Relaxed point defects in Y2Si2O7 (P21/c)

Each is one defect in a periodic cell, named by the atoms that it adds and removes. Nearby atoms may have rearranged, and its site needn't be the most stable one. Unless it was free, the lattice is the bulk crystal's, which may come from another functional.

One interstitial Br atom (BrO56Si16Y16, charge -1), loosely relaxed in r2SCAN:
89
Lattice="-8.8136 0 -5.5542 0 -10.8518 0 -1.1763 0 11.1256" pbc="T T T"
O -8.331 -8.777 -4.153
O -8.759 -6.113 -3.745
O -5.815 -10.449 -3.553
Si -8.459 -4.394 -3.526
Y -6.335 -1.753 -3.247
O -6.087 -7.45 -3.016
O -7.404 -3.597 -2.513
Y -7.268 -9.239 -2.262
Si -5.113 -6.662 -1.992
O -7.828 -0.528 -1.953
O -8.559 -7.542 -1.517
O -4.006 -7.625 -1.293
O -5.188 -2.186 -1.337
O -5.977 -5.914 -0.824
Si -4.005 -1.23 -0.775
O -1.408 -5.989 -0.71
Si -8.718 -1.147 -0.732
Y -6.576 -3.778 -0.453
Y -1.756 -3.806 -0.5
O -6.425 -8.853 -0.176
O -1.754 -8.854 -0.105
O -4.675 -10.815 0.024
O -0.168 -0.106 0.063
O -2.985 -1.999 0.226
O -7.73 -1.94 0.283
Y -7.637 -7.06 0.515
Y -2.94 -7.028 0.606
O -3.443 -4.844 0.77
Si -0.747 -9.666 0.875
Si -5.429 -9.62 0.858
O -7.958 -4.871 0.991
O -9.009 -8.668 1.438
O -0.754 -3.334 1.408
O -5.45 -3.189 1.409
O -4.284 -8.654 1.49
Si -4.291 -4.16 1.993
O -6.318 -10.28 2.065
O -1.595 -10.253 2.144
Si -8.96 -4.186 2.1
Y -2.062 -1.612 2.237
Y -6.813 -1.601 2.316
O -6.738 -7.378 2.58
O -2.096 -7.268 2.715
O -5.004 -5.387 2.814
O -3.305 -3.363 2.999
O -7.99 -3.355 3.103
Si -0.727 -6.537 3.204
Y -7.933 -9.165 3.349
Y -3.177 -9.151 3.435
O -0.734 -4.897 3.539
O -3.684 -0.508 3.518
Si -5.743 -6.606 3.605
O -8.445 -0.48 3.582
O -9.334 -7.589 4.21
O -4.605 -7.575 4.249
O -5.688 -2.148 4.167
O -1.05 -2.077 4.165
Si -4.528 -1.176 4.748
Si -9.287 -1.207 4.786
O -6.576 -5.979 4.864
Y -2.3 -3.734 4.962
Y -7.028 -3.764 5.082
O -7.049 -8.861 5.403
O -5.29 -10.819 5.532
O -2.54 -8.942 5.544
O -0.667 -10.809 5.625
Br -1.601 -6.253 5.779
O -8.235 -1.908 5.787
O -3.522 -1.932 5.776
Y -8.291 -6.955 6.123
O -4.09 -4.767 6.167
O -8.572 -4.653 6.267
Si -6.117 -9.731 6.406
Y -4.05 -7.063 6.356
Si -1.411 -9.625 6.479
O -1.267 -3.234 6.945
O -6.031 -3.217 7.045
O -4.997 -8.83 7.171
Si -4.842 -4.207 7.502
O -2.163 -10.316 7.763
Y -2.677 -1.661 7.83
O -2.731 -7.42 8.228
O -5.431 -5.622 8.154
O -0.945 -5.313 8.542
O -3.842 -3.503 8.56
Y -3.796 -9.277 9.01
O -4.318 -0.604 9.107
Si -1.698 -6.618 9.197
O -1.597 -2.205 9.716

One interstitial Br atom (BrO56Si16Y16, charge +1), loosely relaxed in r2SCAN:
89
Lattice="-8.8136 0 -5.5542 0 -10.8518 0 -1.1763 0 11.1256" pbc="T T T"
O -8.786 -0.013 -5.524
O -8.436 -8.687 -4.106
Si -8.287 -4.297 -3.707
O -5.824 -10.425 -3.579
O -8.803 -5.824 -3.303
Y -6.334 -1.699 -3.211
O -6.079 -7.435 -3.078
O -7.41 -3.618 -2.529
Y -7.29 -9.276 -2.257
Si -5.13 -6.661 -2.014
O -7.875 -0.535 -1.875
O -8.627 -7.663 -1.414
O -3.937 -7.595 -1.443
O -5.119 -2.226 -1.382
O -5.974 -6.004 -0.796
Si -3.966 -1.25 -0.776
O -1.354 -6.019 -0.717
Si -8.683 -1.296 -0.668
Y -6.457 -3.838 -0.458
Y -1.764 -3.805 -0.515
O -6.396 -8.894 -0.238
O -1.746 -8.891 -0.202
O -4.715 -0.067 0.069
O -7.623 -2.118 0.237
O -2.942 -2.025 0.223
O -9.377 -0.307 0.419
Y -7.599 -7.123 0.53
Y -2.963 -7.09 0.532
Si -5.431 -9.662 0.825
Si -0.756 -9.674 0.823
O -3.418 -4.904 0.775
O -8.031 -4.936 0.886
O -8.933 -8.76 1.389
O -4.299 -8.663 1.413
O -0.715 -3.358 1.416
O -5.37 -3.209 1.385
O -1.616 -10.337 2.036
Si -4.253 -4.206 1.998
O -6.314 -10.264 2.062
Si -8.899 -4.184 2.06
Y -2.059 -1.661 2.265
Y -6.731 -1.612 2.255
O -2.028 -7.463 2.543
O -6.781 -7.398 2.612
O -5.076 -5.373 2.809
O -9.632 -5.28 3.039
O -3.243 -3.461 3.021
O -7.884 -3.381 3.033
Y -7.943 -9.244 3.345
Si -0.827 -6.732 3.309
Y -3.198 -9.241 3.369
O -3.688 -0.584 3.481
Si -5.738 -6.642 3.569
O -8.363 -0.568 3.575
O -9.35 -7.635 4.166
O -4.558 -7.579 4.191
O -5.644 -2.201 4.151
O -1.029 -2.194 4.193
O -1.455 -5.624 4.382
Si -4.54 -1.173 4.741
Si -9.223 -1.232 4.797
O -6.458 -6.064 4.959
Y -6.943 -3.763 5.029
Y -2.432 -3.685 5.086
O -2.246 -9.247 5.273
O -5.38 -10.802 5.408
O -7.07 -8.799 5.419
O -8.231 -2.005 5.816
O -3.552 -1.856 5.838
Y -8.41 -7.025 6.125
Br -1.862 -6.489 6.114
O -8.578 -4.773 6.135
O -4.207 -4.657 6.168
Y -4.632 -6.869 6.273
Si -1.296 -9.77 6.434
Si -6.129 -9.732 6.361
O -1.266 -3.262 6.968
O -6.089 -3.143 7.049
O -4.947 -8.857 7.065
Si -4.896 -4.092 7.542
O -2.141 -10.245 7.767
Y -2.577 -1.599 7.859
O -2.615 -7.196 8
O -5.536 -5.514 8.161
O -3.837 -3.446 8.562
Y -3.751 -9.27 8.899
O -4.285 -0.556 9.132
Si -1.62 -6.56 9.179
O -1.577 -2.198 9.759

One interstitial Br atom (BrO56Si16Y16, charge +3), loosely relaxed in r2SCAN:
89
Lattice="-8.8136 0 -5.5542 0 -10.8518 0 -1.1763 0 11.1256" pbc="T T T"
O -8.384 -8.649 -4.145
Si -8.41 -4.217 -3.577
O -5.676 -10.281 -3.497
Y -6.256 -1.561 -3.3
O -6.133 -7.314 -2.983
O -4.627 -5.153 -2.436
O -7.531 -3.462 -2.422
Y -7.286 -9.151 -2.253
O -7.759 -0.461 -2.015
Si -5.192 -6.614 -1.876
O -5.1 -2.164 -1.467
O -8.693 -7.618 -1.358
O -3.976 -7.557 -1.404
Si -3.95 -1.195 -0.834
Si -8.634 -1.103 -0.821
O -1.313 -5.977 -0.707
O -6.042 -6.068 -0.591
Y -6.197 -3.848 -0.589
Y -1.791 -3.799 -0.504
O -6.468 -8.872 -0.192
O -1.753 -8.838 -0.198
O -4.698 -10.827 -0.054
O -0.074 -0.019 0.041
O -7.772 -2.188 0.055
O -9.217 -10.843 0.192
O -3.011 -2.004 0.217
Y -2.956 -7.067 0.521
Y -7.644 -7.12 0.602
O -8.184 -4.875 0.714
Si -5.451 -9.654 0.801
Si -0.747 -9.599 0.821
O -3.466 -4.837 0.752
O -4.311 -8.671 1.412
O -5.476 -3.228 1.406
O -0.773 -3.246 1.428
O -9.036 -8.627 1.5
O -6.317 -10.344 2.018
Si -9.01 -4.27 2.042
Si -4.329 -4.212 1.97
O -1.613 -10.234 2.066
Y -6.961 -1.633 2.145
Y -2.107 -1.514 2.181
O -6.723 -7.395 2.622
O -2.062 -7.403 2.558
O -9.692 -5.489 2.831
O -4.967 -5.392 2.881
O -0.366 -5.363 2.907
O -8.001 -3.468 2.998
O -3.305 -3.398 3.029
Y -7.911 -9.226 3.341
Y -3.25 -9.187 3.303
O -8.464 -0.555 3.538
O -3.764 -0.537 3.486
Si -1.064 -6.707 3.599
Si -5.735 -6.635 3.652
O -5.881 -2.109 4.062
O -1.092 -1.905 4.109
O -9.285 -7.65 4.246
O -4.557 -7.578 4.251
Si -4.732 -1.148 4.611
O -1.871 -5.985 4.849
Y -0.805 -3.937 4.793
Si -9.307 -1.197 4.786
O -6.59 -5.937 4.86
Br -3.766 -3.883 4.928
Y -7.188 -3.777 5.042
O -2.274 -8.926 5.328
O -6.979 -8.893 5.355
O -3.743 -2.188 5.602
O -5.228 -0.044 5.656
O -8.32 -1.98 5.815
Y -3.413 -7.155 6.141
Y -8.181 -7.079 6.086
Si -1.304 -9.65 6.414
Si -5.993 -9.632 6.402
O -8.722 -4.884 6.363
O -4.14 -4.95 6.555
O -1.326 -3.316 6.898
O -6.059 -3.19 6.937
O -4.835 -8.666 6.982
O -2.227 -10.343 7.569
Si -5.006 -4.114 7.736
Y -2.614 -1.663 7.839
O -2.63 -7.445 8.185
O -3.876 -3.369 8.597
Y -3.819 -9.241 8.905
O -4.228 -0.579 9.079
Si -1.634 -6.686 9.212
O -1.617 -2.206 9.719

One interstitial Br atom (BrO56Si16Y16, atomic moments summing to 0.9 μB), loosely relaxed in r2SCAN:
89
Lattice="-8.8136 0 -5.5542 0 -10.8518 0 -1.1763 0 11.1256" pbc="T T T"
O -8.375 -8.719 -4.128
Si -8.249 -4.316 -3.789
O -5.82 -10.437 -3.566
O -8.646 -5.924 -3.517
Y -6.277 -1.726 -3.264
O -6.117 -7.471 -3.015
O -7.392 -3.642 -2.588
Y -7.286 -9.273 -2.249
Si -5.125 -6.691 -2.004
O -7.828 -0.575 -1.985
O -8.604 -7.605 -1.458
O -5.161 -2.223 -1.358
O -4.009 -7.66 -1.332
O -5.973 -5.937 -0.825
Si -3.998 -1.258 -0.76
Si -8.714 -1.18 -0.75
O -1.368 -6.018 -0.653
Y -6.558 -3.788 -0.46
Y -1.784 -3.835 -0.509
O -6.412 -8.884 -0.188
O -1.744 -8.911 -0.15
O -0.033 -0.084 0.073
O -4.716 -0.046 0.073
O -2.969 -2.034 0.231
O -7.713 -1.957 0.263
Y -7.584 -7.082 0.529
Y -2.965 -7.084 0.557
O -3.446 -4.901 0.819
Si -5.432 -9.655 0.86
Si -0.728 -9.683 0.854
O -7.954 -4.871 0.988
O -8.99 -8.689 1.415
O -0.721 -3.4 1.409
O -5.427 -3.193 1.376
O -4.276 -8.693 1.472
Si -4.293 -4.165 2.012
O -6.327 -10.274 2.081
O -1.571 -10.31 2.106
Si -8.935 -4.174 2.118
Y -6.785 -1.599 2.287
Y -2.046 -1.649 2.252
O -6.732 -7.385 2.599
O -1.991 -7.409 2.56
O -5.091 -5.303 2.892
O -3.298 -3.369 3.012
O -7.937 -3.357 3.099
Si -0.733 -6.638 3.205
Y -7.951 -9.205 3.338
Y -3.136 -9.192 3.397
O -3.633 -0.519 3.534
Si -5.724 -6.626 3.613
O -8.418 -0.535 3.57
O -1.189 -5.248 3.945
O -5.642 -2.136 4.14
O -9.327 -7.603 4.196
O -4.52 -7.566 4.17
O -1.034 -2.147 4.173
Si -9.237 -1.25 4.797
Si -4.514 -1.15 4.754
O -6.485 -6.077 4.956
Y -6.861 -3.802 4.997
Y -2.391 -3.691 5.051
O -7.069 -8.856 5.392
O -5.312 -10.798 5.496
O -2.522 -8.924 5.516
O -0.667 -10.821 5.575
O -8.194 -1.993 5.786
O -3.546 -1.888 5.831
Br -1.574 -6.248 5.986
O -8.545 -4.711 6.027
Y -8.296 -7.004 6.115
O -4.121 -4.766 6.158
Y -4.101 -7.069 6.29
Si -6.129 -9.722 6.387
Si -1.396 -9.633 6.438
O -6.047 -3.252 7.04
O -1.255 -3.219 6.981
O -5.005 -8.818 7.14
Si -4.857 -4.227 7.516
O -2.148 -10.315 7.732
Y -2.655 -1.65 7.88
O -5.449 -5.642 8.149
O -2.725 -7.355 8.208
O -0.922 -5.278 8.6
O -3.842 -3.525 8.558
Y -3.773 -9.277 8.963
O -4.315 -0.595 9.135
Si -1.678 -6.603 9.215
O -1.595 -2.219 9.767

One interstitial Br atom (BrO56Si16Y16, charge +2, atomic moments summing to 0.9 μB), loosely relaxed in r2SCAN:
89
Lattice="-8.8136 0 -5.5542 0 -10.8518 0 -1.1763 0 11.1256" pbc="T T T"
O -8.811 -0.027 -5.493
O -8.417 -8.695 -4.082
Si -8.313 -4.269 -3.678
O -5.793 -10.411 -3.556
O -8.854 -5.759 -3.185
Y -6.291 -1.7 -3.244
O -6.013 -7.416 -3.101
O -7.401 -3.574 -2.538
Y -7.264 -9.282 -2.245
Si -5.116 -6.643 -1.981
O -7.867 -0.548 -1.942
O -8.629 -7.666 -1.385
O -3.924 -7.586 -1.424
O -5.128 -2.219 -1.39
O -5.982 -5.997 -0.78
Si -3.963 -1.255 -0.792
O -1.278 -6.023 -0.695
Si -8.694 -1.291 -0.742
Y -6.484 -3.819 -0.481
Y -1.754 -3.801 -0.517
O -6.382 -8.883 -0.231
O -1.716 -8.867 -0.188
O -4.682 -0.034 0.027
O -7.663 -2.065 0.235
O -2.946 -2.022 0.216
Y -7.57 -7.109 0.537
Y -2.935 -7.069 0.532
O -3.407 -4.884 0.736
Si -5.407 -9.659 0.815
Si -0.754 -9.666 0.848
O -8.079 -4.936 0.811
O -4.278 -8.655 1.414
O -0.722 -3.327 1.412
O -5.391 -3.203 1.356
O -8.857 -8.784 1.465
Si -8.931 -4.202 2.003
Si -4.249 -4.182 1.952
O -6.264 -10.278 2.064
O -1.633 -10.305 2.062
Y -6.754 -1.614 2.245
Y -2.055 -1.638 2.246
O -2.015 -7.485 2.542
O -6.744 -7.387 2.592
O -5.034 -5.372 2.763
O -9.65 -5.357 2.925
O -7.927 -3.4 2.987
O -3.249 -3.43 2.979
Y -3.245 -9.209 3.328
Y -7.823 -9.231 3.407
Si -0.863 -6.738 3.371
Si -5.715 -6.605 3.542
O -3.654 -0.544 3.539
O -8.367 -0.535 3.58
O -5.649 -2.213 4.111
O -9.268 -7.64 4.196
O -4.568 -7.552 4.212
O -1.025 -2.229 4.158
O -1.643 -5.789 4.501
Si -4.56 -1.189 4.734
Si -9.238 -1.213 4.792
O -6.497 -6.005 4.896
Y -7.012 -3.736 5.003
Y -2.462 -3.703 5.036
O -5.429 -10.829 5.393
O -2.163 -9.029 5.352
O -6.965 -8.703 5.491
O -8.236 -1.994 5.8
O -3.584 -1.893 5.827
O -0.645 -0.219 5.775
Y -8.458 -7.013 6.166
Br -2.016 -6.744 6.21
O -8.615 -4.781 6.167
O -4.133 -4.755 6.223
Y -4.916 -6.891 6.306
Si -6.083 -9.741 6.392
Si -1.225 -9.751 6.501
O -1.311 -3.292 6.929
O -6.055 -3.171 6.992
O -4.845 -8.919 7.059
Si -4.869 -4.105 7.54
O -2.137 -10.278 7.739
Y -2.61 -1.633 7.846
O -2.572 -7.336 8.089
O -5.544 -5.481 8.206
O -3.837 -3.439 8.572
Y -3.748 -9.295 8.94
O -4.277 -0.583 9.107
Si -1.567 -6.603 9.206
O -1.574 -2.189 9.739
